Relaxed point defects in LiBiO3 (R-3)

Each is one defect in a periodic cell, named by the atoms that it adds and removes. Nearby atoms may have rearranged, and its site needn't be the most stable one. Unless it was free, the lattice is the bulk crystal's, which may come from another functional.

O in place of one Bi atom (Bi11Li12O37, charge -1), loosely relaxed in r2SCAN:
60
Lattice="-2.7289 7.8776 -4.8209 -5.4578 6.3021 4.8209 5.4578 6.3021 4.8209" pbc="T T T"
O -2.172 6.65 -3.622
O -1.881 9.02 -3.64
O -2.715 7.91 -3.111
Bi -0.109 9.213 -2.123
O -0.91 4.634 -1.214
O -0.822 11.024 -1.244
O -0.924 7.777 -1.03
O -3.534 9.451 -0.99
Li 0.099 6.267 -0.439
Li -2.737 11.093 -0.418
Li -2.674 7.902 -0.096
Li -0.161 3.267 0.358
Li -0.027 12.446 0.362
Li -5.171 12.665 0.384
O -1.912 3.044 1.246
O 0.836 4.864 1.23
O -4.878 7.801 1.235
O -4.501 14.3 1.238
O 1.378 14.366 1.186
O -1.335 15.578 1.222
O -1.645 6.212 1.266
O 0.864 7.745 1.338
O -1.826 9.627 1.29
O -4.398 11.067 1.318
O 1.03 11.055 1.275
O -1.922 12.465 1.263
Bi 2.684 4.577 2.19
Bi -2.787 4.711 2.194
Bi -5.562 9.542 2.18
Bi 0.045 9.469 2.22
Bi -2.616 14.217 2.206
Bi -0.011 6.268 2.649
Bi -2.725 11.016 2.663
Bi 2.637 11.324 2.735
Bi 0.27 15.726 2.74
O -3.638 6.181 3.538
O 4.532 8.061 3.547
O -3.582 15.589 3.523
O -1.128 4.787 3.626
O 1.842 6 3.607
O -0.71 7.991 3.634
O -3.892 9.511 3.586
O 1.663 9.611 3.603
O -3.417 12.752 3.627
O -0.985 14.231 3.595
O -0.768 17.415 3.558
O -0.898 10.795 3.675
O 1.782 12.74 3.825
Li -2.662 7.914 4.274
Li -2.708 17.2 4.273
Li 2.653 8.061 4.359
Li -0.045 12.548 4.422
Li 0.092 9.489 5.187
Li -2.825 14.004 5.234
O -2.211 9.106 6.018
O -1.92 16.329 6.048
O 0.779 11.168 6.123
O -1.726 12.452 6.071
Bi -0.09 12.634 7.48
O -1.11 11.002 8.38

O in place of one Bi atom (Bi11Li12O37, charge -3), loosely relaxed in r2SCAN:
60
Lattice="-2.7289 7.8776 -4.8209 -5.4578 6.3021 4.8209 5.4578 6.3021 4.8209" pbc="T T T"
O -2.422 7.804 -3.77
Bi -0.156 9.18 -2.074
O -0.855 4.637 -1.251
O -0.889 11.018 -1.247
O -3.499 9.442 -1.064
O -0.963 7.697 -1.022
Li 0.125 6.233 -0.459
Li -2.799 11.085 -0.437
Li -2.701 7.904 -0.163
Li -0.139 3.23 0.327
Li -5.219 12.671 0.404
Li -0.035 12.666 0.591
O -6.998 15.254 1.035
O -7.208 12.802 1.111
O 0.554 14.375 1.07
O -1.889 3.034 1.202
O 0.85 4.871 1.225
O -1.67 6.165 1.231
O -4.849 7.765 1.242
O 0.858 7.791 1.347
O -1.745 9.68 1.312
O -4.361 11.033 1.283
O 1.064 11.114 1.272
O -1.944 12.508 1.295
O -4.501 14.304 1.276
O -1.706 15.861 1.328
Bi -2.788 4.632 2.179
Bi -5.534 9.519 2.16
Bi -2.642 14.28 2.237
Bi 2.672 4.592 2.262
Bi 0.112 9.528 2.29
Bi -0.051 6.299 2.608
Bi 0.309 15.595 2.634
Bi -2.706 11.041 2.662
Bi 2.719 11.429 2.662
O -3.581 6.15 3.503
O -1.124 4.799 3.612
O 1.773 6.033 3.603
O -0.752 8.014 3.61
O 4.612 8.06 3.589
O -3.855 9.509 3.568
O 1.773 9.675 3.57
O -3.448 12.74 3.638
O -3.671 15.552 3.644
O -0.693 17.339 3.55
O -3.821 18.88 3.608
O -0.892 10.842 3.714
O -1.071 14.273 3.675
O 1.763 12.775 3.775
Li -2.642 17.174 4.296
Li -2.692 7.858 4.396
Li -0.046 12.583 4.443
Li 2.644 7.871 4.542
Li -2.801 14.106 5.238
Li -0.139 9.415 5.413
O -1.899 16.247 6.039
O -2.129 9.165 6.096
O 0.759 11.156 6.14
O -1.731 12.481 6.149
Bi -0.058 12.612 7.527

O in place of one Bi atom (Bi11Li12O37, charge -5), loosely relaxed in r2SCAN:
60
Lattice="-2.7289 7.8776 -4.8209 -5.4578 6.3021 4.8209 5.4578 6.3021 4.8209" pbc="T T T"
O -2.014 7.603 -3.504
Bi -0.652 8.967 -2.218
O -0.851 4.55 -1.174
O -0.822 10.975 -1.22
O -3.469 9.38 -1.146
O -1.025 7.637 -0.785
Li -2.746 11.03 -0.532
Li 0.132 6.178 -0.399
Li -2.832 7.833 -0.054
Li -5.304 12.629 0.404
Li -0.032 12.702 0.436
Li -0.102 3.235 0.47
O 1.371 2.228 1.09
O 0.671 14.339 1.053
O -1.914 3.022 1.209
O 0.862 4.943 1.188
O -1.804 9.719 1.204
O -4.425 11.021 1.231
O 1.096 11.056 1.219
O -2.043 12.665 1.242
O -4.677 14.288 1.236
O -1.653 6.154 1.308
O -4.793 7.744 1.279
O -7.176 12.533 1.257
O -1.676 15.789 1.284
O 0.92 7.775 1.354
Bi 2.709 4.394 2.129
Bi -2.753 4.617 2.249
Bi -5.524 9.485 2.2
Bi 0.056 9.505 2.171
Bi -2.845 14.402 2.268
Bi -2.724 11.14 2.541
Bi 0.026 6.278 2.641
Bi 0.271 15.544 2.6
Bi 2.678 11.339 2.754
O -0.748 8.024 3.548
O -3.769 9.587 3.488
O -0.867 10.956 3.496
O -3.983 15.599 3.533
O -1.065 4.758 3.633
O 1.862 5.963 3.555
O -3.63 6.054 3.589
O 4.639 8.004 3.606
O 1.649 9.621 3.599
O -3.501 12.759 3.62
O -1.165 14.295 3.649
O -0.685 17.277 3.558
O -3.861 18.866 3.629
O 1.684 12.722 3.816
Li -0.14 12.585 4.428
Li -3.034 17.144 4.418
Li 2.744 7.767 4.481
Li -2.629 8.278 4.612
Li 0.177 9.505 5.285
Li -2.677 14.052 5.364
O -1.613 9.435 5.882
O 0.844 11.163 6.135
O -1.704 12.465 6.14
O -1.927 16.045 6.116
Bi -0.078 12.546 7.532

O in place of one Bi atom (Bi11Li12O37, charge -7, atomic moments summing to 1.7 μB), loosely relaxed in r2SCAN:
60
Lattice="-2.7289 7.8776 -4.8209 -5.4578 6.3021 4.8209 5.4578 6.3021 4.8209" pbc="T T T"
Bi -0.268 9.494 -2.155
O -1.55 7.209 -1.524
O -0.766 4.41 -1.264
O -3.432 9.514 -1.268
O -0.847 11.508 -1.302
O -0.396 7.297 -0.849
Li -2.739 11.232 -0.715
Li 0.471 5.669 -0.539
Li -3.118 7.909 -0.139
Li -0.056 12.511 0.336
Li -0.155 3.255 0.419
Li -5.305 12.666 0.363
O 1.017 1.639 0.858
O -7.41 12.524 0.934
O -4.662 7.861 0.982
O 0.88 14.359 1.026
O -1.694 9.662 1.061
O -1.97 12.563 1.12
O -1.977 3.14 1.206
O 0.863 4.929 1.179
O -1.818 6.229 1.242
O -4.474 10.975 1.196
O 1.047 11.035 1.196
O -4.538 14.366 1.189
O 0.801 7.824 1.269
Bi -5.526 9.242 2.139
Bi -3.048 4.762 2.171
Bi 0.088 9.519 2.242
Bi -2.72 14.291 2.188
Bi -2.74 10.996 2.376
Bi -0.096 6.293 2.509
Bi 0.263 15.709 2.563
Bi 2.759 11.386 2.673
O -3.735 9.491 3.435
O -1.174 4.805 3.519
O 1.76 6.319 3.481
O -0.814 8.009 3.535
O 1.704 9.582 3.547
O -0.992 10.821 3.533
O -3.414 12.649 3.457
O -0.999 14.262 3.466
O -0.758 17.353 3.538
O 4.561 7.935 3.628
O -3.543 15.591 3.59
O -3.592 6.176 3.668
O -3.837 18.991 3.73
O 1.569 12.641 3.761
Li 2.557 7.966 4.345
Li -2.713 8.036 4.414
Li -2.611 17.155 4.436
Li -0.032 12.525 4.946
Li -2.814 14.283 5.282
Li -0.061 9.37 5.41
O -1.825 12.684 5.848
O 1.151 7.866 6.003
O -1.986 9.375 6.124
O 0.648 10.999 6.052
O -1.916 15.974 6.065
Bi -2.573 11.237 7.002
Bi 0.001 12.654 9.555

O in place of one Bi atom (Bi11Li12O37, charge +2, atomic moments summing to 0.9 μB), loosely relaxed in r2SCAN:
60
Lattice="-2.7289 7.8776 -4.8209 -5.4578 6.3021 4.8209 5.4578 6.3021 4.8209" pbc="T T T"
O -2.011 6.69 -3.527
O -1.758 9.046 -3.445
O -2.595 7.87 -3.005
O -0.766 11.125 -1.293
O -0.932 4.595 -1.147
O -3.814 12.631 -1.14
O -3.546 9.29 -0.933
Li 0.201 6.017 -0.456
O -0.465 7.953 -0.404
Li -2.732 10.979 -0.424
Li -0.133 3.193 0.326
Li -0.15 12.392 0.29
Li -2.99 8.022 0.48
Li -5.292 12.741 0.469
O 0.494 8.006 0.672
O 0.875 4.949 1.162
O -1.984 9.65 1.238
O 0.94 11.112 1.243
O -1.947 12.452 1.208
O 1.537 14.314 1.237
O -1.289 15.544 1.153
O -1.839 3.013 1.269
O -1.639 6.197 1.304
O -4.83 7.871 1.299
O -4.506 11.115 1.299
O -4.517 14.35 1.279
Bi -0.108 9.569 2.146
Bi -2.571 14.203 2.146
Bi -5.63 9.594 2.195
Bi -2.7 4.648 2.253
Bi -2.847 11.054 2.618
Bi -0.016 6.188 2.666
Bi -5.403 15.658 2.727
Bi 0.314 15.682 2.708
Bi 2.553 11.244 2.803
O 1.564 9.398 3.42
O -3.644 6.121 3.503
O 1.911 6.099 3.46
O -0.714 7.956 3.493
O -3.432 15.665 3.476
O -0.788 17.371 3.499
O 4.537 8.078 3.608
O -3.937 9.54 3.584
O -1.027 10.786 3.632
O -3.413 12.804 3.598
O -0.977 14.226 3.562
Li 2.632 7.94 4.256
Li -2.68 7.974 4.266
Li -2.637 17.278 4.303
Li -0.503 12.551 4.381
O 1.411 12.142 4.714
Li 0.207 9.165 5.055
Li -2.629 14.44 5.092
O 1.005 11.24 5.761
O -2.126 9.155 5.96
O -1.645 12.563 6.015
O -1.984 16.23 6.058
Bi -2.686 10.946 6.87
Bi -0.081 12.739 7.513
O -0.988 10.987 8.203

O in place of one Bi atom (Bi11Li12O37, charge +4, atomic moments summing to 0.8 μB), loosely relaxed in r2SCAN:
60
Lattice="-2.7289 7.8776 -4.8209 -5.4578 6.3021 4.8209 5.4578 6.3021 4.8209" pbc="T T T"
O -1.908 8.981 -3.186
O -2.105 6.666 -3.111
O -2.714 7.899 -2.652
O -0.729 11.127 -1.269
O -0.972 4.601 -1.203
O -3.706 9.506 -0.755
Li 0.172 6.016 -0.472
Li -2.616 11.167 -0.457
O -0.408 7.963 -0.384
Li -0.083 12.443 0.293
Li -0.121 3.16 0.354
Li -5.279 12.688 0.376
Li -2.881 7.941 0.586
O 0.548 8.047 0.674
O -4.452 10.955 1.14
O -1.37 15.548 1.113
O 0.862 4.939 1.153
O -1.947 9.635 1.207
O -1.954 12.437 1.159
O -1.835 2.991 1.301
O -1.598 6.265 1.263
O -4.817 7.799 1.273
O 1.004 11.181 1.349
O -4.59 14.324 1.262
O 1.448 14.287 1.554
Bi -2.641 14.172 2.088
Bi -2.668 4.72 2.185
Bi -5.599 9.528 2.165
Bi -0.1 9.568 2.15
Bi 0.022 6.221 2.643
Bi -2.831 11.026 2.579
Bi -5.396 15.649 2.743
Bi 0.126 15.759 2.691
Bi 2.589 11.112 2.764
O 1.934 6.096 3.448
O 1.598 9.367 3.414
O -3.417 15.646 3.445
O -0.856 17.47 3.446
O -3.664 6.112 3.483
O -0.691 7.971 3.49
O -3.464 12.765 3.522
O -1.025 14.239 3.538
O -1.086 4.8 3.639
O 4.54 8.076 3.608
O -3.955 9.552 3.558
O -1.014 10.797 3.61
Li -2.674 17.294 4.233
Li -2.647 7.941 4.268
Li 2.626 7.887 4.252
Li -0.413 12.571 4.362
O 1.606 12.181 4.468
Li -2.648 14.41 5.04
Li 0.164 9.171 5.055
O 1.184 11.29 5.506
O -2.164 9.129 5.955
O -1.609 12.509 5.986
O -1.952 16.233 6.013
Bi -2.698 10.934 6.854
Bi -0.109 12.723 7.52
O -1.01 10.986 8.23

O in place of one Bi atom (Bi11Li12O37, charge -2, atomic moments summing to 0.9 μB), loosely relaxed in r2SCAN:
60
Lattice="-2.7289 7.8776 -4.8209 -5.4578 6.3021 4.8209 5.4578 6.3021 4.8209" pbc="T T T"
O -2.456 7.812 -3.942
O -1.655 8.977 -3.75
Bi -0.136 9.187 -2.074
O -0.87 4.644 -1.232
O -0.875 11.008 -1.246
O -3.49 9.437 -1.073
O -0.959 7.728 -1.016
Li 0.114 6.248 -0.44
Li -2.779 11.083 -0.433
Li -2.693 7.907 -0.128
Li -0.161 3.299 0.34
Li -5.224 12.672 0.409
Li -0.027 12.63 0.557
O 0.64 14.371 1.103
O -1.897 3.03 1.227
O 0.851 4.866 1.242
O -1.653 6.179 1.242
O -4.859 7.786 1.227
O -7.256 12.884 1.17
O -1.764 9.656 1.309
O -4.367 11.035 1.289
O 1.061 11.098 1.279
O -1.933 12.498 1.296
O -4.51 14.309 1.276
O -1.588 15.758 1.305
O 0.861 7.77 1.351
Bi -2.781 4.664 2.187
Bi -5.539 9.528 2.173
Bi -2.648 14.246 2.25
Bi 2.681 4.584 2.255
Bi 0.097 9.504 2.276
Bi -0.036 6.286 2.633
Bi -2.711 11.022 2.662
Bi 2.69 11.384 2.702
Bi 0.278 15.658 2.702
O -3.594 6.177 3.497
O -1.129 4.799 3.626
O 1.799 6.017 3.617
O -0.731 8.008 3.631
O 4.588 8.056 3.568
O -3.869 9.512 3.582
O 1.75 9.646 3.585
O -3.445 12.73 3.638
O -3.645 15.556 3.628
O -0.733 17.382 3.56
O -0.891 10.825 3.701
O -1.051 14.265 3.663
O 1.767 12.78 3.774
Li -2.68 17.184 4.307
Li -2.693 7.88 4.356
Li -0.053 12.567 4.422
Li 2.703 7.917 4.49
Li -2.807 14.058 5.248
Li -0.082 9.379 5.371
O -2.135 9.136 6.095
O 0.773 11.155 6.126
O -1.733 12.463 6.121
O -1.898 16.295 6.052
Bi -0.065 12.621 7.49
O -1.089 11.015 8.424

O in place of one Bi atom (Bi11Li12O37, charge -4, atomic moments summing to 0.9 μB), loosely relaxed in r2SCAN:
60
Lattice="-2.7289 7.8776 -4.8209 -5.4578 6.3021 4.8209 5.4578 6.3021 4.8209" pbc="T T T"
O -2.447 7.33 -3.916
Bi -0.293 9.24 -2.225
O -0.851 4.621 -1.238
O -0.835 11.094 -1.242
O -0.977 7.713 -1.128
O -3.541 9.421 -1.031
Li 0.097 6.289 -0.472
Li -2.738 11.053 -0.505
Li -2.69 7.873 -0.241
Li -5.196 12.67 0.334
Li 0.01 3.083 0.497
Li -0.045 12.673 0.535
O 1.217 1.69 1.027
O -7.342 12.431 1
O 0.582 14.364 1.07
O -1.886 3.029 1.185
O 0.887 4.912 1.207
O -1.65 6.17 1.234
O -1.786 9.715 1.244
O -4.548 14.301 1.232
O -4.796 7.741 1.318
O 0.838 7.789 1.313
O -4.421 11.056 1.28
O 1.067 11.054 1.263
O -1.982 12.582 1.277
O -1.7 15.844 1.32
Bi -2.754 4.63 2.18
Bi 2.728 4.616 2.217
Bi -5.522 9.499 2.189
Bi 0.041 9.503 2.251
Bi -2.722 14.338 2.27
Bi -0.022 6.287 2.607
Bi -2.725 11.096 2.608
Bi 0.291 15.59 2.631
Bi 2.676 11.284 2.749
O -3.811 9.556 3.532
O -0.67 17.335 3.546
O -1.071 4.762 3.595
O -3.516 6.113 3.569
O 1.816 6.073 3.58
O -0.784 8.003 3.575
O 1.673 9.592 3.613
O -0.901 10.878 3.639
O -3.461 12.761 3.643
O -3.793 15.597 3.596
O 4.652 8.056 3.659
O -1.101 14.292 3.673
O -3.832 18.903 3.657
O 1.757 12.702 3.814
Li -2.893 17.171 4.423
Li 2.685 7.841 4.542
Li -2.754 8.045 4.492
Li -0.068 12.591 4.531
Li -2.712 14.144 5.344
Li -0.026 9.476 5.416
O -1.873 9.315 6.091
O -1.937 16.04 6.109
O 0.785 11.186 6.182
O -1.662 12.545 6.195
Bi -0.009 12.61 7.638

O in place of one Bi atom (Bi11Li12O37, charge -6, atomic moments summing to 0.9 μB), loosely relaxed in r2SCAN:
60
Lattice="-2.7289 7.8776 -4.8209 -5.4578 6.3021 4.8209 5.4578 6.3021 4.8209" pbc="T T T"
Bi -0.239 9.484 -2.144
O -1.542 7.172 -1.563
O -0.818 4.444 -1.3
O -3.442 9.492 -1.265
O -0.821 11.507 -1.288
O -0.414 7.281 -0.844
Li -2.749 11.225 -0.707
Li 0.466 5.659 -0.542
Li -3.119 7.87 -0.153
Li -0.156 3.243 0.424
Li -0.051 12.516 0.361
Li -5.29 12.677 0.365
O 0.994 1.59 0.865
O -7.408 12.501 0.925
O -4.667 7.843 0.988
O 0.89 14.347 1.008
O -1.683 9.685 1.08
O -1.969 12.565 1.124
O -1.968 3.148 1.205
O 0.844 4.929 1.186
O -4.476 10.969 1.206
O 1.073 11.047 1.211
O -4.526 14.38 1.194
O -1.847 6.251 1.26
O 0.785 7.841 1.271
Bi -5.512 9.241 2.133
Bi -3.052 4.761 2.177
Bi 2.866 4.94 2.184
Bi -2.703 14.289 2.187
Bi 0.093 9.532 2.26
Bi -2.738 11.006 2.393
Bi -0.116 6.303 2.511
Bi 0.27 15.719 2.547
Bi 2.775 11.362 2.621
O -0.969 14.257 3.45
O -1.193 4.814 3.522
O 1.746 6.327 3.475
O -3.768 9.512 3.457
O 1.762 9.61 3.515
O -3.414 12.66 3.466
O -0.754 17.346 3.533
O -0.802 8.026 3.552
O 4.563 7.952 3.63
O -0.984 10.829 3.552
O -3.537 15.59 3.59
O -3.624 6.158 3.703
O 1.618 12.58 3.725
O -3.815 19.016 3.732
Li 2.554 7.973 4.323
Li -2.717 8.033 4.425
Li -2.592 17.163 4.399
Li -0.041 12.505 4.925
Li -2.85 14.272 5.286
Li -0.084 9.367 5.439
O -1.833 12.685 5.856
O 1.172 7.869 6.004
O 0.655 10.999 6.045
O -2 9.382 6.129
O -1.921 16.024 6.074
Bi -0.016 12.652 9.548

Li in place of one O atom (Bi12Li13O35, charge +1), loosely relaxed in r2SCAN:
60
Lattice="-2.7289 7.8776 -4.8209 -5.4578 6.3021 4.8209 5.4578 6.3021 4.8209" pbc="T T T"
Bi -2.831 7.958 -2.981
Bi -0.094 9.38 -1.828
O -3.554 9.277 -1.393
O -0.814 4.689 -1.286
O -2.897 6.667 -1.262
O -0.823 11.307 -1.098
Li -2.798 11.131 -0.689
Li -1.108 6.426 -0.451
Li -0.121 12.637 0.397
Li -5.36 12.679 0.418
Li -2.982 7.987 0.467
Li -0.144 3.043 0.58
O -1.751 9.59 1.136
O -4.349 10.93 1.073
O -7.369 12.531 1.085
O -1.974 12.633 1.109
O 0.721 14.371 1.144
O 1.069 1.585 1.165
O -4.751 7.787 1.196
O 0.704 7.801 1.173
O -1.663 15.779 1.235
O -1.985 3.074 1.255
O 0.805 4.83 1.326
O -1.733 6.345 1.284
O 1.064 11.081 1.269
O -4.653 14.352 1.307
Bi -2.794 4.77 2.203
Bi -5.418 9.495 2.182
Bi 0.057 9.486 2.248
Bi -2.794 14.272 2.178
Bi 2.709 4.685 2.271
Bi -2.639 11.087 2.363
Bi 2.783 11.105 2.514
Bi -0.02 6.349 2.624
Bi -0.055 15.787 2.642
O 1.854 6.244 3.514
O -3.784 9.731 3.549
O -0.897 10.899 3.517
O -3.434 12.668 3.504
O -1.081 14.218 3.545
O -1.141 4.857 3.573
O -3.651 6.19 3.571
O -0.721 8.055 3.635
O 4.687 8.081 3.585
O 1.745 9.631 3.57
O -0.791 17.489 3.599
O -3.492 15.619 3.654
Li -2.715 17.379 4.247
Li 2.668 7.948 4.359
Li -4.506 11.41 4.351
Li -0.372 12.577 4.48
Li -2.72 7.887 4.632
Li -2.755 14.268 5.222
Li -0.117 9.42 5.418
O 0.82 11.244 6.036
O -1.803 15.979 6.041
O -1.699 12.519 6.056
O -2.028 9.214 6.271
Bi -0.048 12.65 7.44
O -1.076 11.153 8.458

Li in place of one O atom (Bi12Li13O35, charge -1), loosely relaxed in r2SCAN:
60
Lattice="-2.7289 7.8776 -4.8209 -5.4578 6.3021 4.8209 5.4578 6.3021 4.8209" pbc="T T T"
Bi -2.754 7.947 -3.313
Bi -0.191 9.383 -1.848
O -3.531 9.286 -1.442
O -2.931 6.642 -1.339
O -0.812 4.649 -1.214
O -0.84 11.343 -1.094
Li -2.803 11.07 -0.745
Li -1.253 6.39 -0.458
Li -3.153 8.132 0.158
Li -0.18 12.695 0.393
Li -5.351 12.58 0.462
Li -0.077 3.134 0.668
O -7.251 12.213 1.034
O -1.776 9.615 1.119
O -4.366 10.898 1.098
O -2.016 12.67 1.121
O 0.595 14.422 1.074
O 1.218 1.859 1.21
O -1.972 3.09 1.218
O -4.725 7.804 1.218
O 0.697 7.785 1.191
O 0.833 4.854 1.33
O -1.716 6.302 1.312
O 1.027 11.056 1.256
O -4.67 14.35 1.316
O -1.708 15.827 1.266
Bi -2.774 4.728 2.221
Bi 0.036 9.485 2.231
Bi -2.816 14.322 2.216
Bi 2.731 4.679 2.274
Bi -5.433 9.486 2.256
Bi -2.654 11.112 2.361
Bi 2.772 11.095 2.511
Bi -0.022 6.344 2.643
Bi 0.006 15.726 2.601
O 1.866 6.259 3.507
O -0.912 10.91 3.511
O -3.447 12.681 3.517
O -1.088 14.204 3.549
O -1.113 4.82 3.593
O -3.656 6.133 3.597
O -0.752 8.059 3.629
O 1.692 9.623 3.583
O -3.756 9.759 3.579
O -0.76 17.425 3.573
O 4.767 8.017 3.665
O -3.519 15.614 3.701
Li -2.66 17.379 4.271
Li 2.66 7.928 4.408
Li -4.551 11.479 4.355
Li -0.36 12.586 4.429
Li -2.705 8.05 4.733
Li -2.772 14.25 5.236
Li -0.063 9.459 5.434
O 0.844 11.24 6.03
O -1.684 12.52 6.049
O -1.842 15.782 6.184
O -1.859 9.264 6.343
Bi -0.022 12.638 7.417
O -1.064 11.184 8.482

Li in place of one Bi atom (Bi11Li13O36, charge -3, atomic moments summing to 0.8 μB), loosely relaxed in r2SCAN:
60
Lattice="-2.7289 7.8776 -4.8209 -5.4578 6.3021 4.8209 5.4578 6.3021 4.8209" pbc="T T T"
Li -2.723 7.894 -3.298
Bi -0.214 9.306 -2.229
O -0.877 4.604 -1.239
O -0.825 11.105 -1.237
O -1.035 7.785 -1.124
O -3.548 9.379 -1.097
Li 0.045 6.268 -0.485
Li -2.742 11.056 -0.485
Li -2.726 7.87 -0.042
Li 0.037 3.055 0.522
Li -5.52 12.638 0.527
Li 0.02 12.691 0.55
O 1.095 1.52 1.139
O -1.896 3.013 1.213
O 0.892 4.891 1.241
O -4.4 10.995 1.243
O 1.041 11.047 1.224
O -7.389 12.499 1.155
O -4.573 14.312 1.215
O 0.863 14.335 1.177
O -1.648 6.192 1.251
O -4.754 7.778 1.252
O 0.814 7.774 1.269
O -1.797 9.661 1.25
O -1.957 12.538 1.265
O -1.632 15.735 1.277
Bi -2.723 4.644 2.206
Bi 2.74 4.647 2.234
Bi -5.532 9.492 2.202
Bi 0.063 9.504 2.227
Bi -2.743 14.258 2.235
Bi 0.001 6.304 2.618
Bi -2.731 11.045 2.602
Bi 2.731 11.306 2.592
Bi 0.196 15.61 2.611
O -0.722 17.343 3.545
O -1.058 4.775 3.593
O -3.586 6.102 3.571
O 1.855 6.11 3.586
O -0.738 8.016 3.593
O 4.672 8.001 3.611
O -3.825 9.521 3.557
O 1.712 9.64 3.56
O -0.899 10.867 3.621
O -3.505 12.719 3.598
O -1.101 14.241 3.627
O -3.735 15.578 3.579
O 1.8 12.731 3.744
Li -0.064 12.593 4.368
Li -2.636 17.346 4.435
Li 2.776 7.827 4.469
Li -2.838 7.921 4.454
Li -2.718 14.186 5.322
Li -0.018 9.415 5.353
O -1.928 9.292 6.094
O 0.852 11.167 6.096
O -1.672 12.523 6.095
O -1.922 15.942 6.087
Bi -0.001 12.61 7.463
O -1.061 11.079 8.432

Bi in place of one O atom (Bi13Li12O35, charge +1), loosely relaxed in r2SCAN:
60
Lattice="-2.7289 7.8776 -4.8209 -5.4578 6.3021 4.8209 5.4578 6.3021 4.8209" pbc="T T T"
Bi -2.919 7.924 -3.356
Bi -0.336 9.551 -2.049
O -3.521 9.236 -1.532
O -0.894 11.466 -1.116
O -0.837 4.347 -0.997
Li -2.85 11.075 -0.751
Bi -0.111 6.395 -0.635
Li -3.12 7.996 0.088
Li -0.542 2.879 0.308
Li -5.323 12.627 0.527
Li -0.213 12.69 0.521
O 0.971 1.859 1.02
O -1.668 9.685 1.014
O -4.335 10.937 1.041
O -4.753 7.852 1.099
O -2.06 12.708 1.148
O 0.44 14.494 1.102
O -2.116 3.059 1.246
O 0.91 5.083 1.203
O -1.684 6.266 1.229
O 1.181 11.126 1.227
O -4.692 14.443 1.217
O 0.803 7.812 1.253
Bi -5.445 9.524 2.132
O -6.65 12.557 2.07
Bi -2.799 4.729 2.226
Bi 0.097 9.552 2.172
Bi -2.872 14.377 2.179
Bi -2.635 11.079 2.327
Bi 2.747 4.909 2.404
Bi -0.061 6.384 2.686
Bi 2.752 11.182 2.712
Bi -0.074 15.756 2.678
O -3.68 9.573 3.35
O -0.882 10.95 3.458
O -3.511 12.63 3.472
O 1.931 12.877 3.512
O -1.128 4.831 3.572
O -3.636 6.173 3.57
O 1.77 6.352 3.632
O -0.807 8.115 3.553
O 1.674 9.616 3.593
O -1.213 14.262 3.614
O -3.719 15.56 3.671
O -0.794 17.487 3.663
Li -0.036 12.669 4.208
Li -2.835 17.204 4.286
Li -2.618 7.648 4.437
Li 2.411 7.977 4.546
Li -3.745 9.74 5.173
Li -2.63 14.36 5.259
Li -0.181 9.548 5.387
O 0.845 11.259 6.018
O -1.685 12.607 6.063
O -1.856 16.117 6.085
O 0.916 8.07 6.168
O -2.11 9.464 6.223
Bi 0.018 12.698 7.34
O -0.776 14.355 8.309
O -0.992 11.271 8.514

Bi in place of one Li atom (Bi13Li11O36, charge +4), loosely relaxed in r2SCAN:
60
Lattice="-2.7289 7.8776 -4.8209 -5.4578 6.3021 4.8209 5.4578 6.3021 4.8209" pbc="T T T"
Bi -2.722 7.898 -2.961
O -1.169 7.881 -1.276
O -3.514 9.23 -1.28
O -0.873 4.59 -1.177
O -0.808 11.159 -1.238
Li -2.71 11.22 -0.489
Li 0.168 6.221 -0.424
Bi -2.72 7.88 0.244
Li -0.071 12.576 0.429
Li 0.009 3.245 0.539
Li -5.4 12.557 0.515
O 1.134 1.592 1.193
O 0.839 4.968 1.243
O -1.713 6.277 1.193
O -4.618 7.793 1.165
O 0.733 7.774 1.236
O -1.835 9.562 1.171
O -4.359 10.907 1.216
O -7.387 12.425 1.203
O -2.008 12.449 1.22
O 0.814 14.38 1.169
O -1.671 15.683 1.245
O -1.909 3.005 1.318
O 1.085 11.013 1.304
O -4.652 14.334 1.3
Bi 2.725 4.741 2.179
Bi -2.761 14.173 2.199
Bi -2.757 4.659 2.269
Bi -5.482 9.484 2.261
Bi 0.072 9.462 2.266
Bi -2.768 11.056 2.649
Bi -0.049 15.722 2.642
Bi 0.056 6.338 2.69
Bi 2.748 11.026 2.664
Bi -5.427 15.802 2.653
O -0.912 10.827 3.548
O 1.933 12.839 3.541
O -1.093 4.847 3.577
O -3.61 6.138 3.57
O 1.897 6.12 3.61
O -0.809 8.009 3.577
O -3.797 9.496 3.575
O -3.487 12.734 3.627
O -1.083 14.195 3.587
O -3.606 15.563 3.628
O 1.68 9.536 3.664
O -0.765 17.404 3.655
Li -0.19 12.527 4.317
Li -2.741 7.886 4.406
Li 2.755 7.859 4.371
Li -2.742 17.302 4.374
Li -2.723 14.181 5.284
Li -0.006 9.436 5.358
O 0.918 11.221 6.026
O -1.603 12.546 6.028
O -1.959 9.347 6.055
O -1.852 15.921 6.104
Bi -0.013 12.53 7.45
O -1.094 11.05 8.416
O -0.726 14.258 8.373
